Relaxed surfaces of ErNi2Ge2 (I4/mmm)

Miller indices refer to the conventional cell with roughly a = 4.0 Å, c = 9.7 Å. A slab's termination, or an adsorbate's site, needn't be the most stable one. Unless it was free, the lattice is the bulk crystal's, which may come from another functional.

A (103) slab (3 Er, 6 Ge and 6 Ni atoms), relaxed in RPBE:
15
Lattice="4.0956 0 0 -2.0478 7.8697 0 0 0 21.6791" pbc="T T F"
Ge 0.001 6.893 7.873
Ni 2.049 1.385 8.079
Ge 0.001 2.424 8.333
Er 2.048 4.742 8.53
Ni 2.049 7.811 8.784
Ni 0 6.206 10.186
Ge 0 3.816 10.598
Er 2.048 1.475 10.84
Ge 2.048 7.004 11.081
Ni 2.048 4.614 11.493
Ni -0.001 3.009 12.895
Er 0 6.078 13.149
Ge -0.001 0.527 13.346
Ni 2.047 1.565 13.6
Ge 2.047 3.927 13.806

A (103) slab with H added as an adsorbate (6 Er, 12 Ge, 1 H and 12 Ni atoms), relaxed in RPBE with the first 16 atoms held:
31
Lattice="2.0478 7.8697 0 -8.1913 0 0 0 0 21.6791" pbc="T T F"
Ge -4.095 6.893 6.623
Ge 0.001 6.893 6.623
Ni -6.143 1.385 6.829
Ni -2.047 1.385 6.829
Ge -4.095 2.424 7.083
Ge 0.001 2.424 7.083
Er -6.143 4.742 7.28
Er -2.048 4.742 7.28
Ni -6.143 7.811 7.534
Ni -2.047 7.811 7.534
Ni -4.095 6.206 8.936
Ni 0 6.206 8.936
Ge -4.096 3.816 9.348
Ge 0 3.816 9.348
Er -6.143 1.475 9.59
Er -2.048 1.475 9.59
Ge -6.143 6.998 9.836
Ge -2.048 6.999 9.828
Ni -2.047 4.606 10.22
Ni -6.144 4.618 10.257
Ni -0.002 3.046 11.66
Ni -4.1 3.061 11.661
Er -4.044 6.116 11.931
Er -0.053 6.124 11.932
Ge -4.106 0.599 12.041
Ge 0.007 0.548 12.069
Ni -6.154 1.606 12.332
Ni -2.042 1.554 12.403
Ge -2.05 3.914 12.507
Ge -6.149 3.967 12.571
H -2.051 5.503 13.271

A (103) slab with H added as an adsorbate (6 Er, 12 Ge, 1 H and 12 Ni atoms), relaxed in RPBE with the first 16 atoms held:
31
Lattice="2.0478 7.8697 0 -8.1913 0 0 0 0 21.6791" pbc="T T F"
Ge -4.095 6.893 6.623
Ge 0.001 6.893 6.623
Ni -6.143 1.385 6.829
Ni -2.047 1.385 6.829
Ge -4.095 2.424 7.083
Ge 0.001 2.424 7.083
Er -6.143 4.742 7.28
Er -2.048 4.742 7.28
Ni -6.143 7.811 7.534
Ni -2.047 7.811 7.534
Ni -4.095 6.206 8.936
Ni 0 6.206 8.936
Ge -4.096 3.816 9.348
Ge 0 3.816 9.348
Er -6.143 1.475 9.59
Er -2.048 1.475 9.59
Ge -6.135 6.99 9.828
Ge -2.056 7.01 9.825
Ni -2.05 4.629 10.214
Ni -6.14 4.601 10.252
Ni -4.119 2.964 11.639
Ni 0.015 2.965 11.645
Er -0.003 6.047 11.896
Er -4.105 6.129 11.966
Ge -4.048 0.531 12.058
Ge -0.057 0.528 12.056
Ni -2.051 1.591 12.388
Ge -6.14 3.831 12.536
Ge -2.062 3.931 12.522
Ni -6.15 1.398 12.558
H -6.156 0.104 13.431

A (103) slab with H added as an adsorbate (6 Er, 12 Ge, 1 H and 12 Ni atoms), relaxed in RPBE with the first 16 atoms held:
31
Lattice="2.0478 7.8697 0 -8.1913 0 0 0 0 21.6791" pbc="T T F"
Ge -4.095 6.893 6.623
Ge 0.001 6.893 6.623
Ni -6.143 1.385 6.829
Ni -2.047 1.385 6.829
Ge -4.095 2.424 7.083
Ge 0.001 2.424 7.083
Er -6.143 4.742 7.28
Er -2.048 4.742 7.28
Ni -6.143 7.811 7.534
Ni -2.047 7.811 7.534
Ni -4.095 6.206 8.936
Ni 0 6.206 8.936
Ge -4.096 3.816 9.348
Ge 0 3.816 9.348
Er -6.143 1.475 9.59
Er -2.048 1.475 9.59
Ge -6.143 6.995 9.812
Ge -2.047 6.989 9.844
Ni -6.142 4.604 10.266
Ni -2.05 4.588 10.269
Ni -4.091 3.072 11.653
Ni -0.004 3.146 11.674
Er -4.156 6.146 11.948
Er 0.06 6.153 11.949
Ge -0.005 0.662 12.035
Ge -4.087 0.574 12.07
Ni -6.133 1.609 12.323
Ni -2.054 1.649 12.322
Ge -6.13 3.953 12.591
Ge -2.06 4.017 12.605
H -6.145 6.795 12.867

A (103) slab with CH3 added as an adsorbate (1 C, 6 Er, 12 Ge, 3 H and 12 Ni atoms), relaxed in RPBE with the first 16 atoms held:
34
Lattice="2.0478 7.8697 0 -8.1913 0 0 0 0 21.6791" pbc="T T F"
Ge -4.095 6.893 6.623
Ge 0.001 6.893 6.623
Ni -6.143 1.385 6.829
Ni -2.047 1.385 6.829
Ge -4.095 2.424 7.083
Ge 0.001 2.424 7.083
Er -6.143 4.742 7.28
Er -2.048 4.742 7.28
Ni -6.143 7.811 7.534
Ni -2.047 7.811 7.534
Ni -4.095 6.206 8.936
Ni 0 6.206 8.936
Ge -4.096 3.816 9.348
Ge 0 3.816 9.348
Er -6.143 1.475 9.59
Er -2.048 1.475 9.59
Ge -6.145 6.965 9.816
Ge -2.045 7.003 9.809
Ni -2.049 4.597 10.259
Ni -6.141 4.564 10.412
Ni -4.103 3.025 11.658
Ni 0.005 3.033 11.651
Er -4.045 6.12 11.862
Er -0.049 6.103 11.861
Ge -0.018 0.536 12.043
Ge -4.08 0.544 12.106
Ni -6.149 1.534 12.331
Ni -2.044 1.594 12.344
Ge -2.048 3.945 12.591
Ge -6.146 3.866 12.676
C -6.143 4.723 14.538
H -5.239 5.321 14.73
H 1.163 5.349 14.723
H -6.159 3.89 15.254
